Relaxed surfaces of GaLiPd2 (I4/mmm)

Miller indices refer to the conventional cell with roughly a = 4.1 Å, c = 6.4 Å. A slab's termination, or an adsorbate's site, needn't be the most stable one. Unless it was free, the lattice is the bulk crystal's, which may come from another functional.

A (112) slab (7 Ga, 7 Li and 14 Pd atoms), relaxed in r2SCAN:
28
Lattice="4.3341 0 0 0 5.7934 0 0 0 27.2083" pbc="T T F"
Li 0.414 2.897 6.657
Ga 0.407 0 7.145
Pd 2.577 1.397 7.318
Pd 2.577 4.396 7.318
Pd 0.444 1.475 9.287
Ga 2.621 2.897 9.332
Pd 0.444 4.319 9.287
Li 2.617 0 9.371
Ga 0.555 0 11.41
Pd 2.723 1.451 11.47
Li 0.559 2.897 11.462
Pd 2.723 4.342 11.47
Li 2.86 0 13.604
Pd 0.693 1.436 13.604
Ga 2.86 2.897 13.604
Pd 0.693 4.358 13.604
Pd 2.998 1.451 15.739
Li 0.827 2.897 15.746
Pd 2.998 4.342 15.739
Ga 0.831 0 15.798
Li 3.103 0 17.837
Pd 0.942 1.475 17.921
Ga 3.1 2.897 17.876
Pd 0.942 4.319 17.921
Pd 3.143 1.397 19.89
Pd 3.143 4.396 19.89
Ga 0.98 0 20.063
Li 0.972 2.897 20.551

A (100) slab (7 Ga, 7 Li and 14 Pd atoms), relaxed in r2SCAN:
28
Lattice="4.0966 0 0 0 6.4479 0 0 0 26.5697" pbc="T T F"
Li 0 3.224 6.78
Ga 0 0 7.077
Pd 2.048 1.447 7.268
Pd 2.048 5.001 7.268
Ga 2.048 3.224 9.114
Pd 0 1.671 9.188
Pd 0 4.777 9.188
Li 2.048 0 9.265
Ga 0 0 11.199
Pd 2.048 1.628 11.234
Pd 2.048 4.82 11.234
Li 0 3.224 11.25
Li 2.048 0 13.285
Pd 0 1.601 13.285
Ga 2.048 3.224 13.285
Pd 0 4.847 13.285
Pd 2.048 1.628 15.335
Li 0 3.224 15.319
Pd 2.048 4.82 15.335
Ga 0 0 15.37
Li 2.048 0 17.305
Pd 0 1.671 17.381
Pd 0 4.777 17.381
Ga 2.048 3.224 17.456
Pd 2.048 1.447 19.302
Pd 2.048 5.001 19.302
Ga 0 0 19.492
Li 0 3.224 19.79

A (101) slab (5 Ga, 5 Li and 10 Pd atoms), relaxed in r2SCAN with the first 10 atoms held:
20
Lattice="4.0966 0 0 -2.0483 3.8196 0 0 0 30.7042" pbc="T T F"
Ga 0 3.246 11.462
Pd 0 0.787 12.327
Li 2.048 2.147 13.191
Pd 0 3.508 14.055
Ga 0 1.049 14.92
Pd 2.048 2.409 15.784
Li 0 3.77 16.649
Pd 0 1.311 17.513
Ga 2.048 2.671 18.378
Pd 2.048 0.212 19.242
Pd 0 0.447 7.365
Ga 2.048 1.767 7.965
Pd 0 3.041 8.861
Li 0 0.573 9.769
Pd 2.048 1.902 10.626
Li 0 1.543 20.035
Pd 2.048 2.903 20.984
Ga 2.048 0.356 21.894
Pd 0 1.663 22.471
Li 2.048 2.992 23.644

A (213) slab (16 Ga, 16 Li and 32 Pd atoms), relaxed in r2SCAN:
64
Lattice="4.3341 0 0 -0.4621 17.9066 0 0 0 25.434" pbc="T T F"
Li 2.34 17.317 7.054
Pd 2.527 9.888 7.734
Pd 0.612 0.955 7.756
Ga 2.761 2.315 7.845
Ga 0.344 11.214 7.877
Li 2.711 5.208 7.996
Li 0.302 14.138 8.041
Pd 0.579 3.64 8.349
Pd 2.498 12.586 8.35
Pd 0.503 6.489 9.033
Pd 2.437 15.429 9.025
Ga 2.639 7.855 9.18
Ga 0.239 16.788 9.165
Pd 2.825 0.311 9.564
Pd 0.426 9.252 9.575
Li 0.644 1.758 10.034
Li 2.574 10.693 10.004
Pd 2.785 3.205 10.278
Pd 0.375 12.155 10.294
Ga 0.603 4.582 10.657
Ga 2.531 13.524 10.659
Pd 2.737 5.986 10.958
Pd 0.334 14.935 10.962
Li 0.55 7.392 11.357
Li 2.481 16.352 11.369
Pd 2.692 8.786 11.679
Pd 0.292 17.733 11.662
Ga 2.9 1.267 11.995
Ga 0.501 10.212 11.994
Pd 0.717 2.667 12.383
Pd 2.65 11.609 12.378
Li 2.861 4.07 12.71
Li 0.462 13.019 12.724
Pd 0.672 5.479 13.056
Pd 2.606 14.421 13.051
Ga 2.821 6.876 13.44
Ga 0.422 15.821 13.439
Pd 0.63 8.302 13.755
Pd 2.569 17.262 13.772
Li 0.841 0.736 14.065
Li 2.773 9.696 14.077
Pd 2.988 2.154 14.473
Pd 0.585 11.103 14.476
Ga 0.791 3.564 14.775
Ga 2.72 12.506 14.777
Pd 2.947 4.934 15.14
Pd 0.537 13.883 15.156
Li 0.748 6.396 15.43
Li 2.679 15.33 15.401
Pd 2.896 7.836 15.859
Pd 0.497 16.777 15.87
Ga 3.083 0.3 16.269
Ga 0.684 9.233 16.254
Pd 0.885 1.659 16.409
Pd 2.82 10.599 16.401
Pd 0.825 4.502 17.084
Pd 2.743 13.449 17.085
Li 3.02 2.95 17.393
Li 0.612 11.881 17.438
Ga 2.979 5.874 17.557
Ga 0.562 14.774 17.589
Pd 0.795 7.201 17.7
Pd 2.71 16.134 17.678
Li 0.521 17.677 18.38
